Relaxed structures from a DFT study of the reaction GeH3* → GeH* + H2(g) (elimination from an adsorbed fragment; the group's H leaves with one of its own H atoms) at the two atoms of one dimer (Ge-GeH3 and Ge-H) on otherwise H-covered Ge(001)-2×1

They can include metastable forms and reference structures, such as a clean host or a free molecule. Learned potentials proposed many of the starting structures, and made any amorphous part.

A slab (Ge113H50), relaxed in r2SCAN+rVV10 with the first 64 atoms held:
163
Lattice="16.001 0 0 0 16.001 0 0 0 25" pbc="T T F"
H 2 0.829 6
H 6 0.829 6
H 10.001 0.829 6
H 14.001 0.829 6
H 2 3.171 6
H 6 3.171 6
H 10.001 3.171 6
H 14.001 3.171 6
H 2 4.829 6
H 6 4.829 6
H 10.001 4.829 6
H 14.001 4.829 6
H 2 7.171 6
H 6 7.171 6
H 10.001 7.171 6
H 14.001 7.171 6
H 2 8.83 6
H 6 8.83 6
H 10.001 8.83 6
H 14.001 8.83 6
H 2 11.172 6
H 6 11.172 6
H 10.001 11.172 6
H 14.001 11.172 6
H 2 12.83 6
H 6 12.83 6
H 10.001 12.83 6
H 14.001 12.83 6
H 2 15.172 6
H 6 15.172 6
H 10.001 15.172 6
H 14.001 15.172 6
Ge 2 2 7
Ge 6 2 7
Ge 10.001 2 7
Ge 14.001 2 7
Ge 2 6 7
Ge 6 6 7
Ge 10.001 6 7
Ge 14.001 6 7
Ge 2 10.001 7
Ge 6 10.001 7
Ge 10.001 10.001 7
Ge 14.001 10.001 7
Ge 2 14.001 7
Ge 6 14.001 7
Ge 10.001 14.001 7
Ge 14.001 14.001 7
Ge 0 2 8.414
Ge 4 2 8.414
Ge 8.001 2 8.414
Ge 12.001 2 8.414
Ge 0 6 8.414
Ge 4 6 8.414
Ge 8.001 6 8.414
Ge 12.001 6 8.414
Ge 0 10.001 8.414
Ge 4 10.001 8.414
Ge 8.001 10.001 8.414
Ge 12.001 10.001 8.414
Ge 0 14.001 8.414
Ge 4 14.001 8.414
Ge 8.001 14.001 8.414
Ge 12.001 14.001 8.414
Ge 4.031 0 9.822
Ge 7.969 0 9.823
Ge 12.031 0 9.823
Ge 15.969 0 9.823
Ge 4.031 4 9.823
Ge 7.969 4 9.823
Ge 12.032 4 9.822
Ge 15.97 4 9.823
Ge 4.031 8 9.822
Ge 7.969 8.001 9.823
Ge 12.032 8 9.823
Ge 15.969 8.001 9.823
Ge 4.031 12.001 9.823
Ge 7.969 12.001 9.822
Ge 12.032 12.001 9.822
Ge 15.97 12 9.823
Ge 2 0 11.15
Ge 10.001 3.999 11.149
Ge 10.001 12.002 11.149
Ge 10 0 11.151
Ge 2 4 11.15
Ge 2 8.001 11.15
Ge 10 8 11.15
Ge 2 12 11.151
Ge 5.999 0 11.32
Ge 14 0 11.322
Ge 6 4 11.32
Ge 14.001 3.999 11.321
Ge 6 8.001 11.32
Ge 14 8 11.321
Ge 6 12.001 11.32
Ge 14.001 12 11.321
Ge 1.999 1.999 12.514
Ge 10 2 12.514
Ge 1.999 6 12.513
Ge 10.001 5.999 12.513
Ge 2 10 12.515
Ge 10.002 10.001 12.512
Ge 1.999 14.001 12.513
Ge 9.999 14 12.514
Ge 5.999 2 12.783
Ge 13.999 2 12.785
Ge 5.999 6 12.782
Ge 14 5.999 12.783
Ge 6 10 12.782
Ge 14.001 10 12.783
Ge 5.999 14.001 12.783
Ge 13.999 14 12.785
Ge 0.117 1.999 14.073
Ge 3.881 1.999 14.074
Ge 8.117 2.001 14.072
Ge 11.881 2 14.076
Ge 0.117 6 14.074
Ge 3.882 5.999 14.072
Ge 8.118 6.004 14.07
Ge 11.881 5.997 14.073
Ge 0.118 10 14.074
Ge 3.883 10 14.075
Ge 8.119 9.997 14.069
Ge 11.882 10.003 14.073
Ge 0.117 14.001 14.073
Ge 3.881 14 14.073
Ge 8.117 14 14.073
Ge 11.88 13.999 14.076
Ge 0.751 -0.001 15.335
Ge 3.247 -0.001 15.335
Ge 8.75 0 15.333
Ge 11.245 -0.001 15.335
Ge 0.751 3.999 15.334
Ge 3.247 4 15.334
Ge 8.748 4.001 15.333
Ge 11.244 4 15.338
Ge 0.753 8 15.335
Ge 3.249 7.999 15.333
Ge 11.244 8 15.326
Ge 0.751 12.001 15.334
Ge 3.247 12 15.335
Ge 8.749 11.998 15.333
Ge 11.245 12 15.338
Ge 8.744 8 15.352
H 0.216 -0.001 16.777
H 3.783 -0.001 16.777
H 8.214 0 16.775
H 11.779 -0.001 16.778
H 0.215 3.999 16.776
H 3.781 4.001 16.777
H 8.208 3.996 16.774
H 11.777 4.006 16.782
H 0.217 7.999 16.778
H 3.787 7.997 16.774
H 11.772 8 16.772
H 0.214 12.001 16.776
H 3.78 12.003 16.778
H 8.21 12 16.775
H 11.777 11.998 16.781
Ge 7.99 8.003 17.647
H 6.465 8.041 17.724
H 8.492 6.746 18.351
H 8.555 9.224 18.367

A slab (Ge113H48), relaxed in r2SCAN+rVV10 with the first 64 atoms held:
161
Lattice="16.001 0 0 0 16.001 0 0 0 25" pbc="T T F"
H 2 0.829 6
H 6 0.829 6
H 10.001 0.829 6
H 14.001 0.829 6
H 2 3.171 6
H 6 3.171 6
H 10.001 3.171 6
H 14.001 3.171 6
H 2 4.829 6
H 6 4.829 6
H 10.001 4.829 6
H 14.001 4.829 6
H 2 7.171 6
H 6 7.171 6
H 10.001 7.171 6
H 14.001 7.171 6
H 2 8.83 6
H 6 8.83 6
H 10.001 8.83 6
H 14.001 8.83 6
H 2 11.172 6
H 6 11.172 6
H 10.001 11.172 6
H 14.001 11.172 6
H 2 12.83 6
H 6 12.83 6
H 10.001 12.83 6
H 14.001 12.83 6
H 2 15.172 6
H 6 15.172 6
H 10.001 15.172 6
H 14.001 15.172 6
Ge 2 2 7
Ge 6 2 7
Ge 10.001 2 7
Ge 14.001 2 7
Ge 2 6 7
Ge 6 6 7
Ge 10.001 6 7
Ge 14.001 6 7
Ge 2 10.001 7
Ge 6 10.001 7
Ge 10.001 10.001 7
Ge 14.001 10.001 7
Ge 2 14.001 7
Ge 6 14.001 7
Ge 10.001 14.001 7
Ge 14.001 14.001 7
Ge 0 2 8.414
Ge 4 2 8.414
Ge 8.001 2 8.414
Ge 12.001 2 8.414
Ge 0 6 8.414
Ge 4 6 8.414
Ge 8.001 6 8.414
Ge 12.001 6 8.414
Ge 0 10.001 8.414
Ge 4 10.001 8.414
Ge 8.001 10.001 8.414
Ge 12.001 10.001 8.414
Ge 0 14.001 8.414
Ge 4 14.001 8.414
Ge 8.001 14.001 8.414
Ge 12.001 14.001 8.414
Ge 4.033 0.001 9.821
Ge 7.969 0 9.821
Ge 12.038 0.001 9.818
Ge 15.975 0.001 9.82
Ge 4.038 4.001 9.824
Ge 7.971 4.001 9.823
Ge 12.045 3.996 9.813
Ge 15.978 4 9.822
Ge 4.032 8.002 9.824
Ge 7.964 8.001 9.824
Ge 12.033 8.006 9.825
Ge 15.971 8.001 9.823
Ge 4.02 12.004 9.817
Ge 7.963 11.999 9.825
Ge 12.012 11.992 9.836
Ge 15.964 12.001 9.821
Ge 2.003 0.003 11.149
Ge 10.016 3.98 11.13
Ge 1.993 12.003 11.149
Ge 10.007 15.995 11.138
Ge 2.008 4.006 11.151
Ge 2.001 8.003 11.152
Ge 9.996 7.984 11.15
Ge 9.975 11.969 11.185
Ge 6 0.008 11.319
Ge 14.008 0.002 11.314
Ge 6.005 4.015 11.328
Ge 14.009 3.998 11.314
Ge 5.999 8.007 11.327
Ge 14.003 8.001 11.321
Ge 5.986 12.015 11.309
Ge 13.994 12.003 11.317
Ge 2.006 2.004 12.511
Ge 10.008 1.99 12.505
Ge 2.013 6.004 12.518
Ge 10.037 5.974 12.486
Ge 1.993 10.005 12.514
Ge 2.003 14.004 12.512
Ge 10.007 14 12.504
Ge 9.985 9.949 12.569
Ge 6.005 2.008 12.781
Ge 14.009 2 12.777
Ge 6.009 6.014 12.799
Ge 14.013 5.995 12.774
Ge 5.977 10.024 12.768
Ge 13.999 10.005 12.779
Ge 5.998 14.01 12.778
Ge 14.009 14.006 12.774
Ge 8.164 5.996 14.027
Ge 0.123 2.004 14.069
Ge 3.887 2.005 14.073
Ge 8.127 2.004 14.064
Ge 11.892 1.996 14.062
Ge 0.122 6.002 14.065
Ge 3.888 6.012 14.091
Ge 11.903 5.99 14.064
Ge 0.11 10.005 14.071
Ge 3.873 10.005 14.077
Ge 8.047 10.022 14.136
Ge 11.891 9.998 14.092
Ge 0.121 14.005 14.069
Ge 3.883 14.004 14.074
Ge 8.124 14.03 14.053
Ge 11.894 14.008 14.059
Ge 0.754 0.004 15.331
Ge 3.25 0.005 15.332
Ge 8.761 0.012 15.328
Ge 11.256 0.001 15.327
Ge 0.754 4.004 15.331
Ge 3.25 4.004 15.337
Ge 8.769 4.004 15.311
Ge 11.261 3.993 15.325
Ge 0.736 8.003 15.327
Ge 3.23 8.01 15.345
Ge 0.748 12.005 15.332
Ge 3.245 12.005 15.337
Ge 11.265 12.016 15.326
Ge 8.775 12.051 15.319
Ge 11.294 7.985 15.352
Ge 8.8 7.861 15.466
H 6.117 8.042 15.66
Ge 6.992 9.102 16.478
H 8.224 4.022 16.749
H 0.218 0.004 16.772
H 3.784 0.004 16.775
H 8.223 0.003 16.769
H 11.794 -0.001 16.768
H 0.214 4.003 16.771
H 3.78 3.996 16.781
H 11.8 3.993 16.766
H 0.182 7.999 16.762
H 3.721 8.024 16.801
H 11.874 7.969 16.777
H 0.208 12.007 16.773
H 3.779 12.004 16.779
H 11.794 12.024 16.77
H 8.265 12.081 16.768
